Relaxed surfaces of CoNiSi (Pnma)

Miller indices refer to the conventional cell with roughly a = 5.0 Å, b = 3.7 Å, c = 7.0 Å. A slab's termination, or an adsorbate's site, needn't be the most stable one. Unless it was free, the lattice is the bulk crystal's, which may come from another functional.

A (013) slab (24 Co, 24 Ni and 24 Si atoms), relaxed in r2SCAN:
72
Lattice="4.9067 0 0 0 13.1162 0 0 0 24.3956" pbc="T T F"
Ni 4.053 0.284 7.122
Si 3.396 2.479 7.07
Ni 3.308 6.842 7.121
Si 3.963 9.036 7.07
Co 4.665 4.614 7.161
Co 2.695 11.173 7.161
Si 1.453 0 7.299
Ni 0.872 2.253 7.342
Si 1 6.558 7.299
Ni 1.581 8.812 7.342
Co 2.196 4.45 7.451
Co 0.257 11.008 7.451
Co 2.637 1.202 9.005
Si 3.459 5.57 9.03
Co 4.723 7.76 9.005
Si 3.901 12.128 9.03
Ni 4.061 3.344 9.134
Ni 3.299 9.903 9.135
Si 1.466 3.184 9.338
Si 0.987 9.742 9.338
Co 0.202 0.984 9.401
Ni 0.867 5.404 9.396
Co 2.252 7.543 9.401
Ni 1.587 11.962 9.396
Co 2.645 4.34 11.008
Co 4.715 10.898 11.008
Si 3.893 2.122 11.052
Ni 4.051 6.473 11.053
Si 3.467 8.68 11.052
Ni 3.309 13.031 11.053
Ni 1.595 1.962 11.324
Ni 0.858 8.52 11.324
Co 0.203 4.086 11.428
Si 1.449 6.306 11.383
Co 2.25 10.644 11.428
Si 1.004 12.864 11.383
Co 4.703 0.912 12.968
Si 3.902 5.251 13.012
Co 2.657 7.47 12.968
Si 3.457 11.809 13.012
Ni 3.312 3.036 13.071
Ni 4.048 9.594 13.071
Si 1.013 2.876 13.344
Ni 1.598 5.083 13.342
Si 1.44 9.435 13.344
Ni 0.856 11.641 13.342
Co 2.261 0.658 13.387
Co 0.192 7.216 13.387
Co 4.705 4.014 14.994
Ni 3.32 6.152 15
Co 2.655 10.572 14.994
Ni 4.04 12.71 15
Si 3.441 1.814 15.058
Si 3.919 8.372 15.058
Ni 0.846 1.654 15.261
Ni 1.607 8.212 15.261
Co 2.27 3.796 15.39
Si 1.006 5.986 15.366
Co 0.184 10.354 15.39
Si 1.447 12.544 15.366
Co 2.71 0.548 16.945
Co 4.65 7.107 16.945
Ni 4.034 2.745 17.054
Si 3.454 4.998 17.097
Ni 3.326 9.303 17.054
Si 3.906 11.556 17.097
Co 0.242 0.384 17.235
Co 2.212 6.942 17.235
Si 1.511 2.52 17.326
Ni 0.854 4.714 17.274
Si 0.943 9.078 17.326
Ni 1.599 11.272 17.274

A (100) slab (24 Co, 24 Ni and 24 Si atoms), relaxed in r2SCAN:
72
Lattice="7.3993 0 0 -3.6728 7.0317 0 0 0 28.3422" pbc="T T F"
Co 0.936 4.906 7.226
Co 4.636 4.906 7.226
Si 0.921 2.675 7.838
Si 4.62 2.675 7.838
Ni 0.92 0.397 7.859
Ni 4.62 0.397 7.859
Si -0.906 6.179 7.972
Si 2.794 6.179 7.972
Ni -0.927 3.898 8.521
Ni 2.772 3.898 8.521
Co 2.778 1.531 9.024
Co 6.477 1.531 9.024
Co -2.755 5.49 9.497
Co 0.944 5.49 9.497
Si 0.92 0.763 10.24
Si 4.62 0.763 10.24
Ni 0.938 3.066 10.157
Ni 4.637 3.066 10.157
Si -0.913 4.285 10.749
Si 2.787 4.285 10.749
Ni -0.903 6.583 10.855
Ni 2.797 6.583 10.855
Co -0.917 1.982 11.519
Co 2.783 1.982 11.519
Co 0.934 5.008 11.943
Co 4.634 5.008 11.943
Ni 0.92 0.427 12.547
Ni 4.62 0.427 12.547
Si 0.931 2.719 12.719
Si 4.63 2.719 12.719
Si -0.901 6.24 13.136
Si 2.798 6.24 13.136
Ni -0.92 3.936 13.335
Ni 2.779 3.936 13.335
Co 2.774 1.481 13.968
Co 6.474 1.481 13.968
Co -2.747 5.551 14.375
Co 0.952 5.551 14.375
Ni 0.947 3.095 15.008
Ni 4.647 3.095 15.008
Si 0.928 0.791 15.206
Si 4.628 0.791 15.206
Si -0.904 4.313 15.623
Si 2.796 4.313 15.623
Ni -0.893 6.605 15.795
Ni 2.807 6.605 15.795
Co -0.908 2.023 16.399
Co 2.792 2.023 16.399
Co 0.944 5.049 16.823
Co 4.643 5.049 16.823
Ni 0.93 0.448 17.487
Ni 4.629 0.448 17.487
Si 0.94 2.747 17.593
Si 4.64 2.747 17.593
Si -0.893 6.269 18.102
Si 2.806 6.269 18.102
Ni -0.911 3.966 18.185
Ni 2.789 3.966 18.185
Co 2.782 1.541 18.845
Co 6.482 1.541 18.845
Co -2.751 5.501 19.318
Co 0.949 5.501 19.318
Ni 0.954 3.134 19.821
Ni 4.654 3.134 19.821
Si 0.933 0.853 20.371
Si 4.632 0.853 20.371
Si -0.894 4.357 20.504
Si 2.806 4.357 20.504
Ni -0.893 6.635 20.484
Ni 2.807 6.635 20.484
Co -0.91 2.126 21.116
Co 2.79 2.126 21.116

A (001) slab (16 Co, 16 Ni and 16 Si atoms), relaxed in r2SCAN:
48
Lattice="4.9067 0 0 0 7.3993 0 0 0 27.2254" pbc="T T F"
Ni 3.357 0.94 7.124
Ni 3.357 4.64 7.124
Si 0.997 0.938 7.361
Si 0.997 4.638 7.361
Co 4.697 2.791 8.131
Co 4.697 6.49 8.131
Co 2.176 2.79 8.421
Co 2.176 6.49 8.421
Si 3.4 0.938 9.325
Si 3.4 4.637 9.325
Ni 0.853 0.948 9.699
Ni 0.853 4.648 9.699
Ni 4.055 2.783 10.514
Ni 4.055 6.483 10.514
Si 1.48 2.795 10.841
Si 1.48 6.495 10.841
Co 2.658 0.941 11.612
Co 2.658 4.641 11.612
Co 0.192 0.953 12.112
Co 0.192 4.653 12.112
Si 3.88 2.801 12.824
Si 3.88 6.501 12.824
Ni 1.594 2.805 13.166
Ni 1.594 6.505 13.166
Ni 3.312 0.948 14.06
Ni 3.312 4.648 14.06
Si 1.026 0.952 14.402
Si 1.026 4.652 14.402
Co 4.715 2.8 15.113
Co 4.715 6.5 15.113
Co 2.249 2.812 15.614
Co 2.249 6.512 15.614
Si 3.427 0.958 16.384
Si 3.427 4.658 16.384
Ni 0.851 0.97 16.711
Ni 0.851 4.67 16.711
Ni 4.054 2.805 17.526
Ni 4.054 6.505 17.526
Si 1.507 2.816 17.9
Si 1.507 6.515 17.9
Co 2.731 0.963 18.805
Co 2.731 4.663 18.805
Co 0.209 0.963 19.095
Co 0.209 4.663 19.095
Si 3.91 2.815 19.864
Si 3.91 6.515 19.864
Ni 1.55 2.813 20.102
Ni 1.55 6.513 20.102

A (101) slab (24 Co, 24 Ni and 24 Si atoms), relaxed in r2SCAN:
72
Lattice="7.3993 0 0 -3.6728 8.5743 0 0 0 25.1917" pbc="T T F"
Ni 0.962 4.618 7.273
Ni 4.661 4.618 7.273
Si -0.885 8.465 7.386
Si 2.814 8.465 7.386
Co -0.905 2.965 7.463
Co 2.795 2.965 7.463
Ni 0.937 1.155 7.599
Ni 4.636 1.155 7.599
Si -0.889 5.772 7.814
Si 2.81 5.772 7.814
Co -2.733 7.217 7.88
Co 0.967 7.217 7.88
Si 0.942 3.061 8.936
Si 4.642 3.061 8.936
Co 2.79 1.364 9.338
Co 6.489 1.364 9.338
Co 0.95 5.431 9.606
Co 4.65 5.431 9.606
Ni -0.881 7.286 9.635
Ni 2.819 7.286 9.635
Si 0.939 0.045 9.826
Si 4.639 0.045 9.826
Ni -0.909 3.701 10.168
Ni 2.79 3.701 10.168
Ni 0.943 2.027 11.045
Ni 4.643 2.027 11.045
Si -0.899 5.701 11.292
Si 2.801 5.701 11.292
Ni -2.752 7.045 11.53
Ni 0.947 7.045 11.53
Co 2.785 0.331 11.576
Co 6.485 0.331 11.576
Co 0.954 4.421 11.891
Co 4.654 4.421 11.891
Si -0.908 2.675 12.217
Si 2.792 2.675 12.217
Si 0.934 0.284 12.975
Si 4.634 0.284 12.975
Co -0.9 7.112 13.3
Co 2.799 7.112 13.3
Co 0.941 2.627 13.616
Co 4.641 2.627 13.616
Ni -0.894 4.488 13.662
Ni 2.806 4.488 13.662
Si 0.952 5.832 13.899
Si 4.652 5.832 13.899
Ni 2.783 0.932 14.146
Ni 6.483 0.932 14.146
Ni -2.737 7.832 15.024
Ni 0.963 7.832 15.024
Si -0.913 2.913 15.366
Si 2.787 2.913 15.366
Ni 0.935 4.247 15.557
Ni 4.634 4.247 15.557
Co -0.897 6.102 15.586
Co 2.803 6.102 15.586
Co 0.937 1.594 15.853
Co 4.636 1.594 15.853
Si -0.889 8.472 16.255
Si 2.811 8.472 16.255
Co -0.913 4.316 17.312
Co 2.786 4.316 17.312
Si 0.943 5.761 17.378
Si 4.643 5.761 17.378
Ni 2.79 1.804 17.592
Ni 6.489 1.804 17.592
Co -2.741 8.568 17.729
Co 0.959 8.568 17.729
Si 0.939 3.068 17.806
Si 4.639 3.068 17.806
Ni -0.908 6.915 17.918
Ni 2.792 6.915 17.918
